Relaxed structures from a DFT study of these cases:
- an O vacancy with added F near the interface of amorphous HfO2 on amorphous SiO2
- an O vacancy near the interface of amorphous HfO2 on amorphous SiO2

They can include metastable forms and reference structures, such as a clean host or a free molecule. Learned potentials proposed many of the starting structures, and made any amorphous part.

A periodic cell (FHf40O149Si35, charge +1), relaxed in r2SCAN:
225
Lattice="11 0 0 0 11 0 0 0 24.3671" pbc="T T T"
O 7.047 3.65 0.107
Hf 8.037 7.351 0.142
Si 8.027 2.339 0.185
Hf 3.259 10.722 0.263
O 0.792 8.616 0.495
O 1.185 3.283 0.587
O 7.066 1.201 0.914
Hf 4.335 7.585 0.934
O 9.345 2.793 1.064
Hf 10.602 4.662 1.15
O 1.541 0.235 1.337
O 8.723 5.74 1.342
O 6.255 8.021 1.274
Hf 10.789 10.217 1.264
O 9.051 8.668 1.458
Hf 7.332 10.076 1.524
O 3.956 0.843 1.875
O 3.4 9.25 1.902
O 9.129 0.162 2
Hf 2.236 2.126 2.076
O 4.193 3.307 2.412
O 0.585 5.956 2.351
O 3.412 6.691 2.491
Hf 5.685 1.912 2.614
O 7.417 2.937 2.92
O 5.857 10.789 2.897
O 0.293 1.716 3.037
Hf 7.831 4.92 3.026
O 0.23 9.1 3.004
Hf 9.32 1.923 3.11
O 9.815 4.175 3.223
Hf 1.668 7.641 3.281
O 1.804 3.689 3.408
O 7.663 9.26 3.389
O 5.885 5.425 3.471
Hf 3.701 10.474 3.516
Hf 3.861 4.953 3.58
Hf 9.395 8.287 3.558
O 2.609 1.087 3.967
O 8.244 6.65 4.061
O 8.283 0.637 4.405
Hf 0.358 5.07 4.373
O 2.752 8.819 4.516
O 5.458 1.705 4.586
O 2.207 6.042 4.647
O 10.937 7.133 4.592
Hf 6.692 10.229 4.855
Hf 1.16 2.092 5.004
O 10.016 2.436 5.22
O 4.699 10.257 5.208
O 3.93 3.944 5.337
O 7.574 4.434 5.283
Hf 6.581 6.33 5.401
O 6.174 8.289 5.362
O 9.338 8.991 5.496
O 0.324 0.256 5.636
O 4.554 6.353 5.642
O 1.296 3.963 5.848
Hf 9.273 0.419 6.135
O 10.144 5.325 6.091
Hf 4.176 8.429 6.139
Hf 4.51 2.221 6.255
Hf 8.945 3.711 6.487
Hf 9.904 7.312 6.55
O 2.487 1.7 6.621
Hf 2.814 5.25 6.608
O 7.386 10.681 6.719
O 7.913 6.675 6.984
Hf 0.985 10.15 7.127
O 8.442 1.889 7.209
O 2.922 9.859 7.211
O 0.621 8.149 7.285
O 4.968 0.634 7.476
O 5.996 2.914 7.53
O 3.207 7.098 7.544
O 9.966 10.376 7.793
O 5.125 8.816 7.889
O 3.45 3.769 7.957
O 0.079 2.999 8.078
O 1.285 5.566 8.076
Hf 6.837 1 8.215
O 8.852 4.336 8.436
O 5.659 5.758 8.393
Hf 1.909 2.285 8.509
O 1.121 0.377 8.723
O 9.801 6.749 8.837
Hf 4.036 10.47 8.88
Hf 7.696 6.038 8.973
Hf 1.748 7.404 9.002
Hf 5.19 3.889 9.178
Hf 10.823 4.626 9.155
Hf 4.839 7.457 9.306
O 3.474 1.429 9.506
O 6.103 10.509 9.535
O 3.167 8.748 9.624
O 8.497 1.043 9.671
O 6.889 7.717 9.691
Hf 10.23 10.758 9.758
O 0.421 8.877 9.883
O 6.037 2.152 10.055
O 6.936 4.497 10.144
O 3.321 6.23 10.064
O 1.421 3.599 10.295
Hf 8.052 2.84 10.59
O 0.774 6.251 10.638
O 9.026 9.279 10.648
Hf 10.175 7.563 10.704
O 9.864 3.733 10.866
Hf 7.021 9.435 10.899
O 4.067 3.805 10.951
F 8.571 6.285 10.984
O 10.925 0.973 11.102
O 5.153 8.393 11.278
O 3.988 10.715 11.285
Hf 4.253 1.783 11.416
Hf 2.563 5.097 11.492
Hf 0.298 2.69 11.883
Si 4.185 9.373 12.149
O 7.242 10.865 12.22
O 2.429 2.038 12.331
O 7.94 2.383 12.462
O 2.846 8.728 12.802
O 5.466 1.677 12.949
O 9.959 7.315 12.857
O 1.04 4.415 13.035
Si 7.005 1.202 13.088
O 3.484 5.928 13.051
O 7.374 8.223 13.067
O 5.129 9.705 13.463
Si 8.494 7.263 13.736
Si 1.907 1.512 13.812
O 0.369 1.942 13.761
O 2.11 10.937 13.892
O 7.871 5.843 14.113
Si 6.149 8.684 14.164
Si 2.233 9.383 14.162
O 9.716 4.11 14.303
Si 4.346 6.027 14.4
O 5.415 7.283 14.442
Si 10.777 7.55 14.379
O 0.749 8.783 14.352
Si 0.292 4.561 14.498
O 7.426 0.938 14.623
O 5.095 4.595 14.6
O 0.441 6.177 14.781
O 2.826 2.238 14.897
O 9.316 7.856 15.034
Si 8.452 4.698 15.149
O 7.018 9.42 15.312
O 3.119 9.144 15.478
O 7.238 3.776 15.703
O 3.494 6.252 15.776
Si 7.697 10.863 15.775
O 0.781 3.907 15.884
Si 5.619 3.861 15.955
O 9.272 10.912 16.192
O 4.983 2.393 16.263
Si 3.423 1.958 16.372
O 9.158 5.373 16.427
O 3.072 0.44 16.772
O 0.342 1.437 16.844
Si 3.352 9.867 16.916
O 6.974 0.262 17.152
Si 0.948 2.929 17.165
O 5.087 4.758 17.218
Si 4.194 6.127 17.241
Si 10.032 0.662 17.429
O 2.551 2.851 17.413
O 4.869 9.822 17.37
O 5.275 7.29 17.535
Si 8.957 5.704 17.99
O 2.472 9.041 17.982
O 9.176 1.823 18.201
O 7.627 6.534 18.176
Si 6.152 10.323 18.158
O 3.059 6.397 18.367
O 0.204 3.443 18.516
O 10.22 6.564 18.488
Si 6.437 7.456 18.646
O 6.948 8.987 18.604
O 10.383 10.569 18.574
O 8.754 4.341 18.816
Si 9.713 3.083 19.081
Si 2.635 7.828 19.057
O 5.868 0.189 19.481
O 1.223 7.629 19.749
Si 10.682 7.236 19.879
O 5.952 7.013 20.129
Si 9.87 10.2 20.075
O 3.711 8.305 20.185
O 9.857 8.593 20.213
O 8.38 10.759 20.346
Si 6.959 0.468 20.64
O 9.65 2.806 20.686
O 7.159 2.056 20.778
O 10.458 6.16 21.077
Si 4.76 7.488 21.126
O 10.885 10.892 21.14
Si 8.318 2.803 21.622
O 3.939 6.236 21.738
O 7.785 4.276 22.017
O 6.331 10.918 22.01
O 5.431 8.442 22.272
O 1.039 7.495 22.539
Si 0.406 0.302 22.607
O 0.958 1.845 22.619
Si 10.667 6.57 22.637
O 5.193 4.18 22.723
O 2.586 4.082 22.802
Si 3.871 5.106 22.915
O 1.718 10.257 22.945
O 8.527 2.003 23.035
Si 6.116 9.711 23.028
O 9.427 7.44 23.148
Si 6.686 4.594 23.178
Si 1.933 2.787 23.535
Si 1.61 8.633 23.493
O 6.769 6.132 23.585
O 10.829 5.343 23.686
O 7.489 9.345 23.825
O 10.402 10.949 23.793
O 3.189 8.579 23.854
O 3.036 1.77 24.162
O 3.927 5.896 24.32
O 5.2 10.256 24.261

A periodic cell (FHf40O149Si35, charge -1), relaxed in r2SCAN:
225
Lattice="11 0 0 0 11 0 0 0 24.3671" pbc="T T T"
O 7.056 3.646 0.101
Si 8.049 2.342 0.194
Hf 8.058 7.342 0.178
Hf 3.287 10.708 0.279
O 0.816 8.604 0.503
O 1.216 3.268 0.571
O 7.091 1.19 0.889
Hf 4.351 7.562 0.959
O 9.36 2.784 1.08
Hf 10.619 4.636 1.152
O 1.555 0.226 1.315
O 8.74 5.713 1.335
O 6.269 8.014 1.287
Hf 10.805 10.207 1.274
O 9.071 8.661 1.464
Hf 7.342 10.072 1.533
O 3.967 0.829 1.883
O 3.438 9.245 1.896
O 9.142 0.147 1.996
Hf 2.251 2.115 2.086
O 0.601 5.929 2.325
O 4.195 3.284 2.418
O 3.414 6.677 2.498
Hf 5.684 1.899 2.654
O 7.428 2.905 2.914
O 5.868 10.781 2.902
O 0.301 1.692 3.018
Hf 7.84 4.893 3.034
O 0.24 9.1 3.006
Hf 9.327 1.897 3.13
O 9.826 4.149 3.216
Hf 1.659 7.619 3.299
O 1.812 3.679 3.382
O 5.886 5.387 3.436
O 7.659 9.236 3.375
Hf 3.711 10.452 3.535
Hf 3.854 4.931 3.604
Hf 9.403 8.281 3.586
O 2.599 1.056 3.957
O 8.24 6.637 4.031
O 8.276 0.602 4.4
Hf 0.356 5.05 4.367
O 2.759 8.802 4.502
O 5.436 1.696 4.606
O 2.204 6.016 4.643
O 10.949 7.112 4.554
Hf 6.695 10.187 4.864
Hf 1.154 2.052 5.012
O 10.018 2.384 5.197
O 4.705 10.235 5.218
O 3.914 3.898 5.33
O 7.586 4.405 5.251
O 6.152 8.253 5.33
Hf 6.568 6.301 5.377
O 9.311 8.985 5.492
O 0.321 0.214 5.622
O 4.549 6.306 5.615
O 1.28 3.929 5.815
O 10.111 5.298 6.041
Hf 9.268 0.346 6.142
Hf 4.172 8.391 6.172
Hf 4.492 2.195 6.31
Hf 8.947 3.65 6.476
O 2.466 1.663 6.615
Hf 2.796 5.212 6.624
Hf 9.89 7.26 6.595
O 7.37 10.621 6.728
O 7.846 6.669 6.943
Hf 1.006 10.13 7.126
O 8.417 1.83 7.179
O 0.655 8.139 7.204
O 2.946 9.839 7.203
O 4.955 0.589 7.501
O 3.163 7.063 7.505
O 5.992 2.874 7.553
O 9.97 10.321 7.776
O 3.45 3.71 7.937
O 5.135 8.725 7.911
O 0.053 3.002 8.028
O 1.26 5.506 8.019
Hf 6.83 0.933 8.247
O 8.811 4.294 8.378
O 5.634 5.734 8.405
Hf 1.856 2.262 8.521
O 9.818 6.732 8.616
O 1.097 0.358 8.713
Hf 7.723 6.025 8.924
Hf 4.034 10.42 8.925
Hf 1.661 7.362 8.971
Hf 5.186 3.869 9.198
Hf 10.746 4.64 9.155
Hf 4.809 7.409 9.371
O 3.437 1.376 9.507
O 3.116 8.699 9.583
O 6.074 10.431 9.567
O 8.469 0.992 9.661
O 0.372 8.817 9.842
Hf 10.225 10.626 9.766
O 6.888 7.578 9.851
O 3.279 6.184 10.036
O 5.998 2.105 10.065
O 6.942 4.457 10.122
O 1.416 3.511 10.271
O 0.731 6.106 10.509
Hf 8.011 2.774 10.606
O 8.992 9.206 10.64
F 9.007 5.843 10.651
O 9.877 3.501 10.778
O 4.025 3.77 10.949
Hf 10.216 7.519 11.002
Hf 7.022 9.365 10.996
O 10.932 0.809 11.134
O 5.059 8.381 11.303
O 3.911 10.684 11.315
Hf 4.214 1.749 11.415
Hf 2.473 5.063 11.456
Hf 0.302 2.556 11.85
O 7.254 10.933 12.149
Si 4.164 9.38 12.23
O 2.401 1.953 12.364
O 7.881 2.426 12.499
O 0.325 7.834 12.579
O 5.422 1.663 12.956
O 0.945 4.355 12.956
O 3.377 5.916 13.017
O 7.246 8.311 12.989
O 2.908 8.738 13.02
Si 6.969 1.208 13.081
Si 8.539 7.243 13.252
O 5.177 9.78 13.466
O 0.324 1.894 13.762
Si 1.862 1.469 13.857
O 7.777 6.017 14.094
O 2.047 10.908 14.05
Si 0.029 7.666 14.159
Si 6.139 8.68 14.16
O 9.602 4.184 14.255
Si 4.254 6.073 14.347
Si 0.187 4.602 14.408
O 5.318 7.316 14.374
O 9.462 7.985 14.439
Si 2.333 9.383 14.402
O 7.398 0.891 14.606
O 4.994 4.64 14.576
O 0.368 6.18 14.676
O 2.788 2.237 14.913
O 0.999 8.685 14.943
Si 8.372 4.877 15.074
O 6.987 9.367 15.364
O 3.408 9.319 15.615
O 7.187 3.912 15.671
O 3.433 6.343 15.743
O 0.675 3.903 15.789
Si 7.624 10.832 15.778
Si 5.58 3.97 15.932
O 4.947 2.51 16.285
O 9.176 10.904 16.274
Si 3.397 2.054 16.393
O 9.089 5.515 16.381
O 0.289 1.458 16.839
O 3.119 0.56 16.915
O 6.801 0.293 17.088
Si 0.874 2.979 17.089
Si 3.356 9.985 17.083
O 5.059 4.884 17.19
Si 4.197 6.269 17.176
Si 9.998 0.668 17.449
O 2.475 2.963 17.374
O 5.327 7.409 17.409
O 4.733 9.87 17.849
Si 8.91 5.741 17.952
O 2.337 9.146 18.021
O 7.61 6.583 18.25
O 9.143 1.812 18.253
O 3.113 6.552 18.347
Si 6.16 10.406 18.251
O 0.14 3.504 18.444
O 10.187 6.549 18.503
Si 6.424 7.557 18.591
O 7.011 9.069 18.595
O 10.393 10.584 18.592
O 8.685 4.347 18.735
Si 9.676 3.128 19.048
Si 2.581 7.922 19.068
O 6.001 0.309 19.558
O 1.192 7.595 19.752
Si 10.65 7.225 19.884
O 5.845 7.126 20.044
Si 9.92 10.207 20.097
O 9.851 8.599 20.224
O 3.597 8.391 20.259
O 8.467 10.812 20.45
Si 7.06 0.542 20.733
O 9.691 2.917 20.67
O 7.23 2.133 20.847
O 10.438 6.159 21.093
Si 4.707 7.562 21.11
O 10.981 10.865 21.136
Si 8.4 2.892 21.655
O 3.953 6.273 21.741
O 7.848 4.354 22.058
O 6.402 10.979 22.082
O 5.442 8.504 22.229
O 1.049 7.483 22.549
Si 0.459 0.283 22.615
O 1.004 1.829 22.615
O 5.229 4.208 22.688
Si 10.673 6.56 22.651
O 2.627 4.072 22.786
Si 3.897 5.119 22.901
O 8.617 2.066 23.049
Si 6.146 9.728 23.038
O 1.763 10.237 22.959
Si 6.707 4.621 23.194
O 9.438 7.429 23.171
Si 1.978 2.775 23.532
Si 1.639 8.612 23.506
O 6.753 6.153 23.62
O 10.842 5.32 23.68
O 7.508 9.327 23.832
O 10.434 10.928 23.78
O 3.218 8.544 23.86
O 3.083 1.757 24.146
O 3.942 5.879 24.319
O 5.225 10.252 24.271

A periodic cell (FHf40O149Si35, net moment 1 μB), relaxed in r2SCAN:
225
Lattice="11 0 0 0 11 0 0 0 24.3671" pbc="T T T"
O 7.057 3.646 0.115
Si 8.046 2.34 0.201
Hf 8.063 7.342 0.171
Hf 3.285 10.709 0.271
O 0.82 8.605 0.502
O 1.217 3.27 0.574
O 7.085 1.191 0.906
Hf 4.359 7.572 0.945
O 9.361 2.785 1.082
Hf 10.626 4.638 1.153
O 1.56 0.225 1.323
O 8.747 5.718 1.341
O 6.277 8.014 1.292
Hf 10.807 10.207 1.27
O 9.074 8.66 1.466
Hf 7.344 10.064 1.532
O 3.973 0.829 1.878
O 3.427 9.241 1.897
O 9.145 0.149 1.997
Hf 2.256 2.115 2.078
O 0.606 5.935 2.334
O 4.209 3.287 2.408
O 3.424 6.679 2.488
Hf 5.696 1.897 2.635
O 7.433 2.913 2.923
O 5.869 10.774 2.9
O 0.305 1.695 3.026
Hf 7.848 4.898 3.029
O 0.245 9.094 3.008
Hf 9.331 1.901 3.123
O 9.833 4.154 3.224
Hf 1.671 7.621 3.285
O 1.817 3.679 3.38
O 5.9 5.397 3.446
O 7.67 9.239 3.385
Hf 3.714 10.455 3.523
Hf 3.872 4.937 3.579
Hf 9.411 8.277 3.58
O 2.611 1.062 3.957
O 8.25 6.634 4.049
O 8.282 0.607 4.399
Hf 0.368 5.05 4.367
O 2.77 8.797 4.504
O 5.456 1.687 4.596
O 2.217 6.018 4.636
O 10.95 7.107 4.569
Hf 6.697 10.2 4.859
Hf 1.161 2.055 5.002
O 10.018 2.393 5.207
O 4.706 10.239 5.214
O 3.938 3.907 5.316
O 7.589 4.412 5.273
O 6.17 8.263 5.348
Hf 6.586 6.305 5.388
O 9.334 8.974 5.498
O 0.327 0.22 5.633
O 4.561 6.32 5.606
O 1.302 3.928 5.815
Hf 9.272 0.369 6.133
O 10.136 5.295 6.071
Hf 4.184 8.403 6.146
Hf 4.507 2.199 6.281
Hf 8.953 3.665 6.485
O 2.485 1.67 6.609
Hf 2.827 5.215 6.592
Hf 9.904 7.266 6.581
O 7.378 10.643 6.722
O 7.885 6.673 6.965
Hf 0.989 10.126 7.136
O 8.432 1.845 7.192
O 0.661 8.123 7.209
O 2.931 9.84 7.207
O 4.964 0.602 7.49
O 6.003 2.888 7.537
O 3.213 7.062 7.51
O 9.958 10.327 7.776
O 3.467 3.724 7.93
O 5.135 8.77 7.899
O 0.065 2.998 8.023
O 1.296 5.513 8.003
Hf 6.83 0.962 8.228
O 8.824 4.299 8.417
O 5.668 5.743 8.38
Hf 1.882 2.267 8.498
O 1.083 0.376 8.712
O 9.835 6.715 8.701
Hf 1.719 7.357 8.936
Hf 4.034 10.428 8.9
Hf 7.733 6.039 8.95
Hf 10.797 4.636 9.121
Hf 5.195 3.884 9.181
Hf 4.829 7.42 9.33
O 3.45 1.389 9.492
O 3.137 8.699 9.59
O 6.086 10.467 9.566
O 8.488 1.02 9.659
Hf 10.197 10.707 9.748
O 6.88 7.638 9.79
O 0.407 8.848 9.785
O 6.024 2.134 10.046
O 3.319 6.178 10.029
O 6.939 4.497 10.146
O 1.42 3.538 10.258
O 0.768 6.147 10.495
Hf 8.034 2.824 10.581
O 9.002 9.229 10.641
O 9.872 3.64 10.807
Hf 10.271 7.594 10.836
O 4.038 3.773 10.938
F 8.805 6.128 10.855
Hf 7.003 9.388 10.959
O 10.915 0.879 11.113
O 5.076 8.383 11.286
O 3.905 10.687 11.286
Hf 4.216 1.756 11.401
Hf 2.507 5.069 11.45
Hf 0.293 2.619 11.844
Si 4.14 9.372 12.185
O 7.28 10.886 12.189
O 2.403 1.986 12.348
O 7.913 2.404 12.461
O 0.095 7.82 12.587
O 5.447 1.654 12.919
O 0.948 4.386 12.96
O 3.403 5.893 13.031
O 7.242 8.237 13.02
O 2.866 8.734 12.96
Si 6.993 1.202 13.067
O 5.146 9.77 13.432
Si 8.412 7.193 13.531
O 0.321 1.927 13.743
Si 1.856 1.485 13.833
O 2.026 10.915 13.987
Si 10.992 7.652 14.185
Si 6.089 8.694 14.163
O 9.594 4.175 14.254
O 7.706 5.941 14.272
Si 2.312 9.395 14.349
Si 0.189 4.592 14.415
Si 4.263 6.043 14.375
O 5.297 7.32 14.396
O 7.396 0.921 14.607
O 5.035 4.626 14.608
O 9.424 7.948 14.559
O 0.35 6.177 14.686
O 2.78 2.226 14.907
O 0.968 8.704 14.889
Si 8.382 4.756 15.177
O 6.97 9.394 15.331
O 3.382 9.311 15.559
O 7.186 3.809 15.745
O 0.677 3.902 15.792
O 3.425 6.295 15.76
Si 7.622 10.855 15.775
Si 5.569 3.92 15.972
O 4.916 2.466 16.3
O 9.178 10.906 16.256
Si 3.361 2.022 16.398
O 9.148 5.378 16.45
O 0.265 1.465 16.837
O 3.05 0.525 16.892
Si 3.343 9.956 17.043
O 6.825 0.296 17.101
Si 0.854 2.978 17.101
O 5.051 4.843 17.221
Si 4.169 6.216 17.205
O 2.455 2.944 17.38
O 5.268 7.384 17.444
Si 9.979 0.674 17.451
O 4.747 9.882 17.756
Si 8.905 5.716 18.001
O 2.36 9.084 17.983
O 7.58 6.564 18.143
O 9.122 1.824 18.246
Si 6.156 10.394 18.239
O 0.113 3.513 18.447
O 3.069 6.481 18.364
O 10.159 6.568 18.524
Si 6.412 7.53 18.582
O 6.991 9.045 18.577
O 10.37 10.589 18.593
O 8.667 4.357 18.835
Si 9.661 3.119 19.076
Si 2.584 7.883 19.061
O 5.974 0.277 19.556
O 1.188 7.615 19.756
Si 10.649 7.237 19.901
O 5.888 7.091 20.053
Si 9.904 10.213 20.104
O 3.634 8.357 20.219
O 9.846 8.606 20.242
O 8.444 10.804 20.445
Si 7.034 0.531 20.73
O 9.689 2.868 20.689
O 7.212 2.121 20.844
O 10.445 6.159 21.099
Si 4.731 7.538 21.101
O 10.965 10.878 21.137
Si 8.386 2.865 21.662
O 3.964 6.26 21.733
O 7.85 4.333 22.066
O 6.381 10.975 22.084
O 5.447 8.491 22.224
O 1.058 7.48 22.549
Si 0.453 0.289 22.614
O 1.001 1.834 22.616
O 5.231 4.2 22.698
Si 10.683 6.559 22.656
O 2.627 4.074 22.79
Si 3.902 5.116 22.9
Si 6.143 9.718 23.038
O 1.758 10.242 22.956
O 8.595 2.04 23.057
Si 6.71 4.613 23.199
O 9.451 7.432 23.176
Si 1.977 2.779 23.53
Si 1.64 8.615 23.502
O 6.763 6.148 23.618
O 10.85 5.321 23.687
O 7.51 9.324 23.829
O 10.435 10.933 23.786
O 3.219 8.554 23.854
O 3.078 1.759 24.152
O 3.949 5.887 24.314
O 5.226 10.232 24.281

A periodic cell (FHf40O149Si35, net moment 1 μB), relaxed in r2SCAN:
225
Lattice="11 0 0 0 11 0 0 0 24.3671" pbc="T T T"
O 7.066 3.648 0.116
Si 8.049 2.336 0.2
Hf 8.078 7.34 0.166
Hf 3.295 10.712 0.262
O 0.821 8.614 0.486
O 1.234 3.262 0.567
O 7.087 1.19 0.907
Hf 4.373 7.582 0.937
O 9.373 2.78 1.068
Hf 10.646 4.634 1.147
O 1.576 0.229 1.306
O 8.768 5.715 1.325
O 6.295 8.01 1.289
Hf 10.82 10.216 1.262
O 9.086 8.665 1.458
Hf 7.351 10.063 1.526
O 3.987 0.828 1.868
O 3.426 9.238 1.896
O 9.153 0.151 1.989
Hf 2.272 2.113 2.072
O 0.632 5.932 2.32
O 4.224 3.288 2.403
O 3.445 6.682 2.479
Hf 5.71 1.898 2.634
O 7.448 2.915 2.912
O 5.877 10.775 2.897
O 0.323 1.689 3.014
Hf 7.866 4.899 3.013
O 0.269 9.103 2.994
Hf 9.349 1.902 3.112
O 9.851 4.154 3.21
Hf 1.696 7.628 3.275
O 1.832 3.675 3.374
O 5.917 5.405 3.425
O 7.685 9.252 3.381
Hf 3.73 10.453 3.52
Hf 3.894 4.941 3.571
Hf 9.43 8.292 3.562
O 2.629 1.062 3.947
O 8.27 6.646 4.018
O 8.299 0.619 4.394
Hf 0.395 5.051 4.353
O 10.97 7.113 4.545
O 2.792 8.794 4.503
O 5.483 1.691 4.6
O 2.24 6.021 4.627
Hf 6.712 10.219 4.855
Hf 1.186 2.059 4.997
O 10.044 2.395 5.192
O 7.603 4.423 5.249
O 4.72 10.248 5.214
O 3.963 3.913 5.308
O 6.186 8.28 5.337
Hf 6.61 6.326 5.359
O 9.367 9 5.478
O 0.358 0.227 5.632
O 4.588 6.328 5.603
O 1.326 3.931 5.808
O 10.154 5.296 6.04
Hf 9.301 0.372 6.123
Hf 4.21 8.408 6.151
Hf 4.538 2.214 6.287
Hf 8.967 3.669 6.453
Hf 9.931 7.276 6.54
O 2.516 1.679 6.603
Hf 2.853 5.22 6.589
O 7.404 10.647 6.72
O 7.908 6.703 6.922
Hf 1.018 10.125 7.132
O 8.459 1.851 7.18
O 0.694 8.127 7.18
O 2.963 9.846 7.199
O 4.994 0.611 7.488
O 6.039 2.9 7.543
O 3.239 7.064 7.513
O 9.988 10.348 7.774
O 3.505 3.733 7.93
O 5.166 8.766 7.912
O 0.091 2.975 8.024
O 1.313 5.517 7.984
Hf 6.865 0.969 8.222
O 8.86 4.32 8.371
O 5.674 5.753 8.407
Hf 1.909 2.265 8.491
O 9.861 6.759 8.638
O 1.138 0.362 8.72
Hf 7.788 6.047 8.908
Hf 1.736 7.363 8.931
Hf 4.05 10.438 8.896
Hf 10.816 4.632 9.105
Hf 5.236 3.901 9.187
Hf 4.853 7.422 9.346
O 3.487 1.407 9.488
O 3.152 8.713 9.584
O 6.108 10.477 9.566
O 8.503 1.017 9.66
Hf 10.231 10.686 9.75
O 0.399 8.834 9.753
O 6.922 7.602 9.854
O 6.052 2.154 10.059
O 3.318 6.21 10.056
O 7.017 4.521 10.157
O 1.436 3.539 10.255
O 0.761 6.125 10.456
Hf 8.051 2.813 10.596
O 9.006 9.231 10.64
Hf 10.208 7.534 10.717
O 9.874 3.672 10.81
O 4.058 3.798 10.932
Hf 7.01 9.396 10.951
O 10.923 0.89 11.1
O 5.084 8.409 11.291
O 3.908 10.709 11.279
Hf 4.223 1.778 11.397
Hf 2.504 5.076 11.448
Hf 0.297 2.631 11.827
F 8.788 6.491 12.242
Si 4.124 9.389 12.175
O 7.274 10.851 12.233
O 2.411 2.017 12.346
O 7.935 2.374 12.473
O 0.065 7.756 12.485
O 5.456 1.661 12.913
O 2.84 8.738 12.92
O 0.915 4.393 12.952
Si 6.993 1.19 13.079
O 3.386 5.864 13.062
O 7.167 8.197 13.068
O 5.095 9.786 13.453
Si 8.242 7.124 13.63
O 0.316 1.934 13.727
Si 1.852 1.5 13.821
O 2.034 10.929 13.953
Si 10.975 7.623 14.07
Si 6.021 8.708 14.194
O 9.55 4.206 14.264
Si 2.264 9.397 14.302
Si 0.159 4.599 14.408
O 7.606 5.921 14.448
Si 4.232 6.024 14.413
O 5.229 7.334 14.437
O 9.394 7.877 14.43
O 7.37 0.928 14.629
O 5.036 4.622 14.653
O 0.34 6.184 14.669
O 0.89 8.727 14.783
O 2.764 2.232 14.91
Si 8.359 4.712 15.257
O 6.931 9.401 15.347
O 3.298 9.282 15.541
O 7.169 3.754 15.817
O 0.649 3.901 15.781
O 3.39 6.251 15.799
Si 7.602 10.858 15.789
Si 5.548 3.894 16.016
O 4.885 2.442 16.327
O 9.164 10.896 16.253
Si 3.326 2.009 16.405
O 9.169 5.306 16.51
O 0.233 1.47 16.829
O 2.999 0.509 16.882
Si 3.31 9.941 17.018
O 6.835 0.302 17.132
Si 0.822 2.982 17.094
Si 4.139 6.183 17.241
O 5.027 4.814 17.267
Si 9.952 0.676 17.448
O 2.421 2.936 17.382
O 5.233 7.359 17.467
O 4.746 9.883 17.668
Si 8.899 5.706 18.042
O 2.363 9.07 17.991
O 7.57 6.56 18.114
O 9.094 1.834 18.235
Si 6.128 10.382 18.234
O 0.082 3.518 18.441
O 3.042 6.458 18.399
O 10.147 6.579 18.542
Si 6.398 7.511 18.583
O 6.957 9.031 18.576
O 10.344 10.597 18.595
O 8.65 4.367 18.903
Si 9.641 3.112 19.086
Si 2.581 7.877 19.077
O 5.926 0.246 19.563
O 1.18 7.641 19.774
Si 10.643 7.249 19.915
O 5.899 7.068 20.061
Si 9.88 10.219 20.106
O 3.65 8.352 20.217
O 9.831 8.612 20.252
O 8.411 10.796 20.436
Si 7 0.518 20.725
O 9.678 2.827 20.692
O 7.187 2.108 20.834
O 10.448 6.16 21.103
Si 4.741 7.528 21.103
O 10.941 10.89 21.134
Si 8.369 2.842 21.657
O 3.964 6.255 21.729
O 7.85 4.316 22.059
O 6.357 10.971 22.088
O 5.457 8.478 22.227
O 1.077 7.472 22.546
Si 0.454 0.295 22.604
O 1.009 1.836 22.604
O 5.238 4.2 22.702
Si 10.7 6.556 22.659
O 2.635 4.075 22.786
Si 3.909 5.116 22.901
O 1.759 10.243 22.934
Si 6.149 9.707 23.041
O 8.575 2.018 23.052
Si 6.719 4.61 23.197
O 9.473 7.434 23.181
Si 1.989 2.774 23.521
Si 1.646 8.621 23.49
O 6.782 6.147 23.607
O 10.869 5.313 23.68
O 3.225 8.565 23.846
O 7.525 9.323 23.818
O 10.441 10.946 23.782
O 3.096 1.753 24.129
O 3.96 5.895 24.309
O 5.241 10.207 24.298
